Relaxed surfaces of Co21B6Sb2 (Fm-3m)

Miller indices refer to the conventional cell with roughly a = 10.5 Å. A slab's termination, or an adsorbate's site, needn't be the most stable one. Unless it was free, the lattice is the bulk crystal's, which may come from another functional.

A (100) slab (24 B, 84 Co and 8 Sb atoms, net moment 117.2 μB), relaxed in r2SCAN:
116
Lattice="7.4253 0 0 0 14.8506 0 0 0 24.781" pbc="T T F"
Sb 0 3.672 7.106
Sb 3.713 14.833 7.112
B 3.713 3.747 7.746
B 3.713 11.07 7.688
Co 1.26 1.288 8.016
Co 6.165 1.288 8.016
Co 1.256 13.627 8.028
Co 6.169 13.627 8.028
Co 1.248 6.161 8.079
Co 6.177 6.161 8.079
Co 1.235 8.626 8.079
Co 6.19 8.626 8.079
Co 3.713 5.599 8.54
Co 3.713 9.295 8.505
Co 1.891 11.088 8.501
Co 5.535 11.088 8.501
Co 3.713 12.78 8.524
Co 3.713 2.011 8.553
Co 1.999 3.773 8.569
Co 5.427 3.773 8.569
Co 0 0.023 9.676
Co 2.515 0.005 9.714
Co 4.911 0.005 9.714
Co 0 2.524 9.722
Co 0 7.409 9.73
Co 2.503 7.411 9.728
Co 4.922 7.411 9.728
Co 0 9.925 9.694
Co 0 12.337 9.66
B 2.081 12.784 9.746
B 5.345 12.784 9.746
B 2.084 2.103 9.768
B 5.341 2.103 9.768
Co 0 4.924 9.767
B 2.062 5.35 9.829
B 5.363 5.35 9.829
B 2.07 9.466 9.795
B 5.355 9.466 9.795
Co 1.981 11.132 10.936
Co 5.444 11.132 10.936
Co 3.713 2.004 10.992
Co 1.977 3.717 11.021
Co 5.448 3.717 11.021
Co 3.713 5.442 10.998
Co 3.713 9.372 10.97
Co 3.713 12.871 10.964
Co 1.24 1.247 11.516
Co 6.185 1.247 11.516
Co 1.24 13.607 11.504
Co 6.185 13.607 11.504
Co 1.241 6.19 11.579
Co 6.184 6.19 11.579
Co 1.236 8.662 11.562
Co 6.19 8.662 11.562
B 3.713 11.132 12.039
B 3.713 3.711 12.111
Sb 3.713 0.009 12.36
Sb 0 3.704 12.421
Sb 3.713 7.412 12.426
Sb 0 11.151 12.355
B 0 0.002 12.67
B 0 7.431 12.742
Co 2.477 9.902 13.219
Co 4.948 9.902 13.219
Co 2.471 12.373 13.202
Co 4.954 12.373 13.202
Co 2.473 2.466 13.265
Co 4.953 2.466 13.265
Co 2.472 4.956 13.277
Co 4.953 4.956 13.277
Co 0 1.709 13.789
Co 0 5.693 13.817
Co 1.732 7.431 13.845
Co 5.694 7.431 13.845
Co 0 9.191 13.811
Co 0 13.121 13.783
Co 1.735 14.846 13.76
Co 5.69 14.846 13.76
B 1.628 1.61 15.013
B 5.797 1.61 15.013
B 1.632 5.779 15.035
B 5.793 5.779 15.035
B 1.642 9.097 14.986
B 5.783 9.097 14.986
B 1.65 13.214 14.952
B 5.775 13.214 14.952
Co 3.713 13.639 15.014
Co 3.713 1.189 15.059
Co 1.198 3.708 15.067
Co 3.713 3.69 15.105
Co 6.227 3.708 15.067
Co 3.713 6.226 15.121
Co 3.713 8.638 15.087
Co 1.209 11.152 15.053
Co 3.713 11.154 15.051
Co 6.216 11.152 15.053
Co 0 1.702 16.228
Co 0 12.964 16.241
Co 1.714 14.79 16.212
Co 5.711 14.79 16.212
Co 0 5.783 16.257
Co 1.822 7.475 16.28
Co 5.603 7.475 16.28
Co 0 9.268 16.276
Co 2.478 9.937 16.702
Co 4.948 9.937 16.702
Co 2.464 12.403 16.702
Co 4.961 12.403 16.702
Co 2.453 2.425 16.765
Co 4.973 2.425 16.765
Co 2.457 4.936 16.753
Co 4.969 4.936 16.753
B 0 14.817 17.035
B 0 7.493 17.093
Sb 3.713 0.041 17.675
Sb 0 3.73 17.669

A (311) slab (24 B, 84 Co and 8 Sb atoms, net moment 112.4 μB), relaxed in r2SCAN with the first 57 atoms held:
116
Lattice="7.4253 0 0 -3.7127 12.3135 0 0 0 28.5527" pbc="T T F"
Co 0 2.239 11.38
Co 2.518 2.239 11.38
Co 4.908 2.239 11.38
Co 0 12.235 11.638
Co 1.986 6.118 11.858
Co 5.44 6.118 11.858
B 0 10.196 11.914
Sb 3.713 10.075 12.171
B 2.057 4.1 12.257
B 5.368 4.1 12.257
Co -1.259 8.576 12.399
Co 1.259 8.576 12.399
Co 1.259 0.341 12.453
Co 6.166 0.341 12.453
Co 0 4.516 12.453
Co 3.713 7.68 12.595
Co 3.713 3.514 13.331
Co 1.259 2.618 13.527
Co 6.166 2.618 13.527
Co 0 6.678 13.472
Co -1.259 10.853 13.472
Co 1.259 10.853 13.472
B -2.057 7.094 13.669
B 2.057 7.094 13.669
Sb 3.713 1.119 13.754
B 0 0.998 14.011
Co 1.986 5.076 14.067
Co 5.44 5.076 14.067
Co 3.713 11.272 14.288
Co -2.518 8.955 14.546
Co 0 8.955 14.546
Co 2.518 8.955 14.546
Co 3.713 6.638 14.804
Co 1.727 0.521 15.024
Co 5.698 0.521 15.024
B 3.713 4.599 15.08
Sb 0 4.478 15.337
B -2.057 10.816 15.423
B 2.057 10.816 15.423
Co 2.454 2.979 15.565
Co 4.972 2.979 15.565
Co -1.259 7.057 15.619
Co 1.259 7.057 15.619
Co 0 11.233 15.619
Co 0 2.083 15.761
Co 3.713 10.231 16.497
Co 3.713 1.081 16.639
Co 2.454 5.256 16.639
Co 4.972 5.256 16.639
Co -1.259 9.335 16.693
Co 1.259 9.335 16.693
B 1.655 1.497 16.835
B 5.77 1.497 16.835
Sb 3.713 7.836 16.921
B 0 7.715 17.178
Co -1.986 11.793 17.234
Co 1.986 11.793 17.234
Co -2.489 9.729 7.337
Co 2.489 9.729 7.337
Sb 0 0.036 7.417
Co 0 10.031 8.04
B 0 12.026 8.017
Co -1.237 7.873 8.309
Co 1.237 7.873 8.309
Co 3.713 7.899 8.343
Co -1.723 11.697 8.724
Co 1.723 11.697 8.724
Sb 3.713 3.498 8.848
B -1.669 9.699 9.173
B 1.669 9.699 9.173
Co 1.215 1.859 9.276
Co 6.211 1.859 9.276
Co 2.514 5.988 9.314
Co 4.911 5.988 9.314
Co 3.713 1.033 9.432
Co 3.713 10.139 9.351
Sb 0 6.284 10.098
Co 0 8.92 10.244
Co 1.338 4.02 10.286
Co 6.087 4.02 10.286
Co 3.713 12.284 10.319
Co -2.446 8.199 10.404
Co 2.446 8.199 10.404
B 2.077 0.368 10.509
B 5.348 0.368 10.509
B 3.713 6.574 10.871
Co -1.7 10.655 10.931
Co 1.7 10.655 10.931
Co 3.713 4.529 11.116
Co 0 5.661 17.465
Co 3.713 3.323 17.735
Co 1.201 3.326 17.752
Co 6.224 3.326 17.752
Co 0 1.106 18.04
Co -1.722 7.247 18.172
Co 1.722 7.247 18.172
B 3.713 11.277 18.169
B 1.641 5.244 18.561
B 5.784 5.244 18.561
Co 2.46 1.49 18.728
Co 4.965 1.49 18.728
Co -2.445 9.706 18.726
Co 2.445 9.706 18.726
Sb 0 11.307 18.672
Co 3.713 5.606 18.825
Co 0 8.834 18.954
Co 0 4.474 19.625
Co 2.478 3.752 19.747
Co 4.947 3.752 19.747
Co 3.713 7.803 19.762
B -1.705 8.195 19.937
B 1.705 8.195 19.937
Co -1.773 6.16 20.35
Co 1.773 6.16 20.35
Co 0 7.737 20.99
B 0 5.799 21.09

A (110) slab (18 B, 63 Co and 6 Sb atoms, net moment 83.8 μB), relaxed in r2SCAN with the first 29 atoms held:
87
Lattice="7.4253 0 0 0 10.501 0 0 0 24.223" pbc="T T F"
Co 1.259 1.78 10.917
Co 6.166 1.78 10.917
Co 3.713 5.25 10.853
Co 1.259 8.721 10.917
Co 6.166 8.721 10.917
B 1.655 5.25 11.313
B 5.77 5.25 11.313
Co 0 4.029 11.385
Co 0 6.472 11.385
Co 3.713 1.221 11.643
Co 3.713 9.28 11.643
B 2.057 0 11.715
B 5.368 0 11.715
Co 2.454 3.47 12.112
Co 4.972 3.47 12.112
Co 2.454 7.031 12.112
Co 4.972 7.031 12.112
Co 0 0 12.175
Co 1.986 1.221 13.37
Co 5.44 1.221 13.37
B 3.713 2.341 13.37
Sb 0 2.625 13.37
Co 1.195 5.25 13.37
Co 3.713 5.25 13.37
Co 6.23 5.25 13.37
Sb 0 7.876 13.37
B 3.713 8.16 13.37
Co 1.986 9.28 13.37
Co 5.44 9.28 13.37
Co 2.5 3.5 7.28
Co 4.925 3.5 7.28
Co 2.5 7.001 7.28
Co 4.925 7.001 7.28
Co 0 0 7.403
Co 3.713 1.24 7.617
Co 3.713 9.261 7.617
B 2.079 0 7.659
B 5.346 0 7.659
Co 0 3.971 7.856
Co 0 6.53 7.856
B 1.633 5.25 8.005
B 5.793 5.25 8.005
Co 1.295 1.792 8.341
Co 6.131 1.792 8.341
Co 1.295 8.709 8.341
Co 6.131 8.709 8.341
Co 3.713 5.25 8.421
B 0 2.862 9.646
Co 1.699 4.031 9.649
Co 5.726 4.031 9.649
Co 1.699 6.47 9.649
Co 5.726 6.47 9.649
B 0 7.639 9.646
Co 0 0 9.689
Co 2.52 0 9.681
Co 4.906 0 9.681
Sb 3.713 2.625 9.678
Sb 3.713 7.876 9.678
Co 0 0 14.587
Co 2.489 3.484 14.641
Co 4.936 3.484 14.641
Co 2.489 7.017 14.641
Co 4.936 7.017 14.641
B 2.089 0 14.974
B 5.336 0 14.974
Co 3.713 1.248 15.099
Co 3.713 9.253 15.099
Co 0 4.057 15.313
Co 0 6.444 15.313
B 1.691 5.25 15.389
B 5.735 5.25 15.389
Co 1.289 1.774 15.914
Co 6.136 1.774 15.914
Co 1.289 8.727 15.914
Co 6.136 8.727 15.914
Co 3.713 5.25 16.082
Co 0 0 16.91
Co 2.482 0 16.94
Co 4.943 0 16.94
B 0 2.915 16.924
B 0 7.586 16.924
Co 1.617 4.072 17.059
Co 5.808 4.072 17.059
Co 1.617 6.429 17.059
Co 5.808 6.429 17.059
Sb 3.713 2.623 17.184
Sb 3.713 7.878 17.184

A (311) slab (24 B, 84 Co and 8 Sb atoms, net moment 112.5 μB), relaxed in r2SCAN:
116
Lattice="7.4253 0 0 -3.7127 12.3135 0 0 0 26.2083" pbc="T T F"
Sb 3.712 5.31 7.103
Co 3.713 7.879 7.303
Co 2.506 2.928 7.43
Co 4.919 2.928 7.43
Co -1.244 7.035 7.445
Co 1.245 7.034 7.445
Co 0 10.907 7.436
B -1.869 11.67 7.614
B 1.869 11.67 7.614
Co -2.102 9.581 7.814
Co 2.103 9.581 7.814
B 0 5.377 7.909
Co 3.712 0.873 8.065
Co 0 3.332 8.083
Co 1.208 1.136 8.345
Co 6.217 1.136 8.345
Co 3.713 11.266 8.373
Co 1.775 4.974 8.742
Co 5.65 4.975 8.741
B 3.713 9.072 8.974
Sb 0 8.949 9.1
B 1.65 2.981 9.279
B 5.775 2.981 9.279
Co 2.451 7.442 9.389
Co 4.974 7.442 9.389
Co 3.713 3.371 9.465
Co -1.234 11.542 9.498
Co 1.234 11.542 9.498
Co 0 6.524 9.571
Co 0 2.354 10.317
Co 3.713 5.553 10.406
Co -2.454 9.752 10.445
Co 2.454 9.752 10.445
Co 2.463 1.474 10.475
Co 4.962 1.474 10.476
B -1.664 5.952 10.629
B 1.664 5.952 10.629
Sb 3.713 12.249 10.699
Co 1.714 3.965 11.028
Co 5.711 3.965 11.028
B 0 12.192 11.041
Co 0 10.13 11.251
Co -1.194 7.836 11.521
Co 1.194 7.836 11.521
Co 3.713 7.854 11.514
Co 0 5.522 11.774
Co -1.728 11.714 12.01
Co 1.728 11.714 12.01
B 0 3.482 12.055
Sb 3.712 3.373 12.307
B -1.664 9.685 12.394
B 1.664 9.685 12.394
Co 1.265 1.863 12.527
Co 6.16 1.863 12.527
Co 2.459 5.936 12.59
Co 4.966 5.936 12.59
Co 3.713 10.108 12.601
Co 3.713 0.975 12.747
Co 0 9.099 13.461
Co 1.253 4.138 13.618
Co 6.172 4.138 13.618
Co 3.713 12.28 13.608
Co -2.447 8.211 13.681
Co 2.447 8.211 13.681
B 2.049 0.39 13.814
B 5.376 0.39 13.814
Sb 0 6.702 13.901
B 3.713 6.592 14.154
Co -1.728 10.674 14.199
Co 1.728 10.674 14.198
Co 3.713 4.553 14.434
Co 0 2.22 14.694
Co 2.518 2.239 14.687
Co 4.907 2.239 14.687
Co 0 12.259 14.957
Co 1.999 6.11 15.18
Co 5.427 6.11 15.18
B 0 10.197 15.168
Sb 3.712 10.139 15.51
B 2.048 4.123 15.579
B 5.377 4.123 15.579
Co -1.25 8.601 15.733
Co 1.25 8.601 15.733
Co 1.259 0.323 15.763
Co 6.166 0.323 15.763
Co 0 4.521 15.802
Co 3.713 7.72 15.891
Co 3.713 3.551 16.638
Co 0 6.703 16.744
Co -1.234 10.847 16.71
Co 1.234 10.847 16.71
Co 1.261 2.633 16.819
Co 6.164 2.633 16.819
B -2.062 7.094 16.93
B 2.063 7.094 16.93
Sb 3.713 1.126 17.108
B 0 1.003 17.234
Co 1.938 5.1 17.467
Co 5.488 5.1 17.467
Co 3.713 11.123 17.835
Co -2.504 8.939 17.863
Co 2.504 8.939 17.864
Co 3.713 6.743 18.126
Co 0 9.202 18.143
B 3.713 4.698 18.299
Co 1.61 0.493 18.394
Co 5.815 0.494 18.394
B -1.869 10.718 18.594
B 1.869 10.718 18.594
Co 2.468 3.04 18.763
Co 4.957 3.04 18.763
Co -1.206 7.146 18.778
Co 1.207 7.147 18.778
Co 0 11.481 18.772
Co 0 2.196 18.905
Sb 0.001 4.765 19.105
